Relaxed structures: Im-3m Mo(110) on I-42m Ag2ZnSnS4(103)

8 cells of Mo(110) on 1 of Ag2ZnSnS4(103), with [1-11] along [010]; the film is strained by +4.0% and −4.8% in the plane and +0.8% along its normal. The learned potential PET-MAD placed the film on the substrate, for up to three pairs of terminations. DFT then relaxed up to 6 Å on each side of the interface, with the rest of the substrate held and the rest of the film rigid, and the same atoms of each slab alone.

The interface (14 Ag, 48 Mo, 28 S, 7 Sn and 7 Zn atoms), relaxed in r2SCAN+rVV10:
104
Lattice="5.4507 0 0 -2.7253 10.1865 0 0 0 48" pbc="T T F"
S 1.032 1.687 6.795
S -1.347 8.091 7.117
Ag 2.618 3.295 7.396
Zn -0.5 10.043 7.64
Ag 0.082 6.879 8.523
S 4.274 4.334 8.674
Sn -0.104 2.15 8.903
S 4.023 0.118 9.126
Ag 3.091 8.366 9.395
S 1.569 6.302 10.292
Zn 2.744 4.3 10.493
S 1.408 2.406 10.807
Ag 2.739 0.291 11.296
S -1.397 8.453 11.84
Sn 0 6.497 12.13
S 4.054 4.542 12.419
Ag 0 2.498 12.943
S 4.122 0.399 13.425
Zn 2.725 8.685 13.755
S 1.397 6.784 14.086
Ag 2.725 4.685 14.568
S 1.328 2.641 15.092
Sn 2.725 0.686 15.381
S -1.397 8.917 15.67
Ag 0 6.873 16.194
S 4.122 4.774 16.676
Zn 0 2.873 17.007
S 4.122 0.973 17.337
Ag 2.725 9.06 17.819
S 1.328 7.016 18.343
Sn 2.725 5.061 18.632
S 1.328 3.105 18.922
Ag 2.725 1.061 19.445
S -1.328 9.149 19.927
Zn 0 7.248 20.258
S -1.328 5.348 20.588
Ag 0 3.249 21.071
S 4.054 1.205 21.594
Sn 2.725 9.436 21.883
S 1.328 7.48 22.173
Ag 2.725 5.436 22.696
S 1.397 3.337 23.179
Zn 2.715 1.487 23.486
S -1.225 9.684 23.764
Ag 0.041 7.481 24.368
S -1.391 5.499 24.871
S 4.038 1.704 25.406
Sn 0.308 3.624 25.437
Ag -2.398 10.033 25.959
S 1.531 8.052 26.348
Zn 2.837 6.204 26.607
Sn -0.139 9.513 27.602
Ag 3.222 2.148 27.693
S 1.698 4.841 28.263
S 0.389 1.809 28.493
S -1.031 6.875 28.46
Mo 4.186 0.534 30.074
Mo 2.102 3.184 30.052
Mo 0.206 5.56 30.069
Mo 0.837 8.212 30.147
Mo 1.553 0.515 30.162
Mo -0.701 3.141 30.18
Mo 2.913 5.697 30.168
Mo -1.998 8.281 30.18
Mo 0.471 1.841 32.335
Mo 1.809 6.922 32.331
Mo 3.197 1.81 32.354
Mo 1.144 4.365 32.37
Mo 3.84 4.416 32.355
Mo -0.915 6.952 32.383
Mo -0.195 9.452 32.364
Mo 2.495 9.513 32.389
Mo 1.489 0.572 34.614
Mo 4.209 0.571 34.591
Mo -0.568 3.109 34.612
Mo 2.161 3.116 34.594
Mo 0.117 5.665 34.606
Mo 2.841 5.655 34.599
Mo -1.938 8.207 34.602
Mo 0.796 8.213 34.614
Mo 0.458 1.84 36.858
Mo 3.183 1.84 36.858
Mo 1.139 4.387 36.858
Mo 3.865 4.387 36.858
Mo -0.904 6.933 36.858
Mo 1.821 6.933 36.858
Mo -0.223 9.48 36.858
Mo 2.502 9.48 36.858
Mo 1.48 0.567 39.091
Mo 4.205 0.567 39.091
Mo -0.564 3.114 39.091
Mo 2.162 3.114 39.091
Mo 0.117 5.66 39.091
Mo 2.843 5.66 39.091
Mo -1.927 8.207 39.091
Mo 0.799 8.207 39.091
Mo 0.457 1.838 41.249
Mo 3.183 1.838 41.249
Mo 1.139 4.384 41.249
Mo 3.864 4.384 41.249
Mo -0.905 6.931 41.249
Mo 1.82 6.931 41.249
Mo -0.224 9.477 41.249
Mo 2.501 9.477 41.249

The slab of I-42m Ag2ZnSnS4(103) alone (14 Ag, 28 S, 7 Sn and 7 Zn atoms), relaxed in r2SCAN+rVV10:
56
Lattice="5.4507 0 0 -2.7253 10.1865 0 0 0 35.84" pbc="T T F"
S 1.032 1.687 6.996
S -1.347 8.091 7.318
Ag 2.618 3.295 7.598
Zn -0.5 10.043 7.842
Ag 0.082 6.879 8.724
S 4.274 4.334 8.876
Sn -0.104 2.15 9.105
S 4.023 0.118 9.327
Ag 3.091 8.366 9.596
S 1.569 6.302 10.493
Zn 2.744 4.3 10.695
S 1.408 2.406 11.008
Ag 2.739 0.291 11.497
S -1.397 8.453 12.042
Sn 0 6.497 12.331
S 4.054 4.542 12.621
Ag 0 2.498 13.144
S 4.122 0.399 13.627
Zn 2.725 8.685 13.957
S 1.397 6.784 14.287
Ag 2.725 4.685 14.77
S 1.328 2.641 15.293
Sn 2.725 0.686 15.582
S -1.397 8.917 15.872
Ag 0 6.873 16.395
S 4.122 4.774 16.878
Zn 0 2.873 17.208
S 4.122 0.973 17.538
Ag 2.725 9.06 18.021
S 1.328 7.016 18.544
Sn 2.725 5.061 18.834
S 1.328 3.105 19.123
Ag 2.725 1.061 19.647
S -1.328 9.149 20.129
Zn 0 7.248 20.459
S -1.328 5.348 20.79
Ag 0 3.249 21.272
S 4.054 1.205 21.795
Sn 2.725 9.436 22.085
S 1.328 7.48 22.374
Ag 2.725 5.436 22.898
S 1.397 3.337 23.38
Zn 2.74 1.437 23.714
S -1.337 9.734 24.056
Ag -0.028 7.618 24.528
S -1.429 5.569 25.041
Sn 0.015 3.652 25.353
S 4.163 1.61 25.58
Ag -2.419 9.9 26.404
S 1.518 7.792 26.542
Zn 2.666 5.693 26.982
Ag 2.379 1.755 27.273
S 1.22 3.958 27.4
Sn -0.413 7.99 27.938
S -1.185 10.095 28.615
S -1.47 6.134 28.831

The strained slab of Im-3m Mo(110) alone (48 Mo atoms), relaxed in r2SCAN+rVV10:
48
Lattice="5.4507 0 0 -2.7253 10.1865 0 0 0 25.6" pbc="T T F"
Mo 1.462 0.563 7.236
Mo 4.187 0.563 7.236
Mo -0.582 3.11 7.236
Mo 2.143 3.11 7.236
Mo 0.1 5.657 7.236
Mo 2.824 5.656 7.236
Mo -1.944 8.203 7.236
Mo 0.78 8.203 7.236
Mo 0.439 1.837 9.407
Mo 3.164 1.837 9.407
Mo 1.12 4.384 9.407
Mo 3.845 4.384 9.407
Mo -0.924 6.931 9.407
Mo 1.802 6.931 9.407
Mo -0.243 9.477 9.407
Mo 2.483 9.477 9.407
Mo 1.46 0.565 11.652
Mo 4.186 0.565 11.652
Mo -0.584 3.111 11.652
Mo 2.142 3.111 11.652
Mo 0.098 5.658 11.652
Mo 2.823 5.658 11.652
Mo -1.946 8.205 11.652
Mo 0.779 8.205 11.652
Mo 0.436 1.841 13.917
Mo 3.161 1.841 13.917
Mo 1.117 4.387 13.917
Mo 3.843 4.387 13.917
Mo -0.927 6.934 13.917
Mo 1.799 6.934 13.917
Mo -0.245 9.48 13.917
Mo 2.48 9.48 13.917
Mo 1.458 0.568 16.15
Mo 4.183 0.568 16.15
Mo -0.586 3.114 16.15
Mo 2.139 3.114 16.15
Mo 0.095 5.661 16.15
Mo 2.821 5.661 16.15
Mo -1.949 8.207 16.15
Mo 0.777 8.207 16.15
Mo 0.435 1.838 18.308
Mo 3.16 1.838 18.308
Mo 1.116 4.385 18.308
Mo 3.842 4.385 18.308
Mo -0.927 6.931 18.308
Mo 1.798 6.931 18.308
Mo -0.246 9.478 18.308
Mo 2.479 9.478 18.308

The interface (14 Ag, 48 Mo, 28 S, 7 Sn and 7 Zn atoms), relaxed in r2SCAN+rVV10:
104
Lattice="5.4507 0 0 -2.7253 10.1865 0 0 0 48" pbc="T T F"
S 3.985 4.014 6.956
S 4.249 0.047 7.197
Sn -0.408 2.152 7.835
S 1.229 6.18 8.414
Ag 2.396 8.393 8.52
Zn 2.656 4.419 8.805
S 1.512 2.341 9.249
Ag 2.998 0.235 9.411
S -1.293 8.511 10.244
Sn 0.01 6.468 10.447
S 4.012 4.549 10.754
Ag -0.029 2.519 11.274
S 4.125 0.396 11.751
Zn 2.731 8.683 12.094
S 1.397 6.784 12.424
Ag 2.725 4.685 12.906
S 1.328 2.641 13.429
Sn 2.725 0.686 13.719
S -1.397 8.917 14.008
Ag 0 6.873 14.532
S 4.122 4.774 15.014
Zn 0 2.873 15.344
S 4.122 0.973 15.675
Ag 2.725 9.06 16.157
S 1.328 7.016 16.68
Sn 2.725 5.061 16.97
S 1.328 3.105 17.259
Ag 2.725 1.061 17.783
S -1.328 9.149 18.265
Zn 0 7.248 18.596
S -1.328 5.348 18.926
Ag 0 3.249 19.408
S 4.054 1.205 19.932
Sn 2.725 9.436 20.221
S 1.328 7.48 20.511
Ag 2.725 5.436 21.034
S 1.397 3.337 21.516
Zn 2.725 1.437 21.847
S -1.328 9.723 22.177
Ag 0 7.624 22.66
S -1.397 5.58 23.183
Sn 0 3.624 23.472
S 4.202 1.576 23.637
Ag 2.661 9.512 24.263
Zn 2.57 5.8 24.987
S 1.217 7.681 25.022
S 1.416 3.804 25.418
Ag 3.159 1.877 25.794
S -1.212 10.149 26.175
S -1.318 5.788 26.743
Sn -0.25 8.032 27.172
Ag 0.498 4.238 27.777
Zn 1.066 1.423 27.93
Ag 2.212 6.615 27.93
S 3.435 2.293 28.265
S 1.959 9.52 28.53
Mo 0.59 8.009 29.927
Mo 2.934 0.553 30.048
Mo -0.61 3.022 30.056
Mo 2.04 3.11 30.064
Mo -1.342 5.6 30.083
Mo -1.986 8.18 30.116
Mo 1.322 5.551 30.228
Mo 0.237 0.572 30.28
Mo 3.82 1.788 32.313
Mo 3.165 4.34 32.297
Mo -0.305 6.873 32.337
Mo 2.421 6.904 32.305
Mo -0.931 9.399 32.323
Mo 1.747 9.406 32.349
Mo 1.157 1.841 32.363
Mo 0.394 4.333 32.369
Mo 0.071 0.52 34.577
Mo 2.802 0.521 34.591
Mo -0.609 3.073 34.59
Mo 2.117 3.062 34.577
Mo -1.309 5.629 34.577
Mo 1.435 5.615 34.581
Mo -1.971 8.172 34.578
Mo 0.752 8.162 34.579
Mo 1.093 1.799 36.843
Mo 3.818 1.799 36.843
Mo 0.411 4.346 36.843
Mo 3.137 4.346 36.843
Mo -0.27 6.892 36.843
Mo 2.455 6.892 36.843
Mo -0.951 9.439 36.843
Mo 1.774 9.439 36.843
Mo 0.071 0.525 39.076
Mo 2.796 0.525 39.076
Mo -0.611 3.072 39.076
Mo 2.115 3.072 39.076
Mo -1.292 5.619 39.076
Mo 1.433 5.619 39.076
Mo -1.973 8.165 39.076
Mo 0.752 8.165 39.076
Mo 1.092 1.802 41.234
Mo 3.817 1.802 41.234
Mo 0.411 4.348 41.234
Mo 3.136 4.348 41.234
Mo -0.271 6.895 41.234
Mo 2.455 6.895 41.234
Mo -0.952 9.441 41.234
Mo 1.773 9.441 41.234

The slab of I-42m Ag2ZnSnS4(103) alone (14 Ag, 28 S, 7 Sn and 7 Zn atoms), relaxed in r2SCAN+rVV10:
56
Lattice="5.4507 0 0 -2.7253 10.1865 0 0 0 35.84" pbc="T T F"
S 3.985 4.014 6.997
S 4.249 0.047 7.238
Sn -0.408 2.152 7.876
S 1.229 6.18 8.455
Ag 2.396 8.393 8.561
Zn 2.656 4.419 8.846
S 1.512 2.341 9.291
Ag 2.998 0.235 9.452
S -1.293 8.511 10.285
Sn 0.01 6.468 10.489
S 4.012 4.549 10.795
Ag -0.029 2.519 11.316
S 4.125 0.396 11.793
Zn 2.731 8.683 12.136
S 1.397 6.784 12.465
Ag 2.725 4.685 12.947
S 1.328 2.641 13.471
Sn 2.725 0.686 13.76
S -1.397 8.917 14.05
Ag 0 6.873 14.573
S 4.122 4.774 15.056
Zn 0 2.873 15.386
S 4.122 0.973 15.716
Ag 2.725 9.06 16.199
S 1.328 7.016 16.722
Sn 2.725 5.061 17.011
S 1.328 3.105 17.301
Ag 2.725 1.061 17.824
S -1.328 9.149 18.307
Zn 0 7.248 18.637
S -1.328 5.348 18.967
Ag 0 3.249 19.45
S 4.054 1.205 19.973
Sn 2.725 9.436 20.263
S 1.328 7.48 20.552
Ag 2.725 5.436 21.075
S 1.397 3.337 21.558
Zn 2.725 1.437 21.888
S -1.328 9.723 22.219
Ag 0 7.624 22.701
S -1.397 5.58 23.224
Sn 0 3.624 23.514
S 3.991 1.713 23.852
Ag 2.712 9.892 24.315
S 1.413 7.742 24.839
Zn 2.743 5.834 25.148
S 1.544 3.85 25.372
Ag 3.04 1.819 26.315
S -1.435 10.016 26.486
Sn -0.113 7.989 26.721
S -1.192 5.817 26.971
Ag 0.071 3.227 27.124
Zn 4.963 0.087 27.985
Ag 2.605 6.837 28.279
S 4.113 2.03 28.564
S 1.013 8.463 28.827
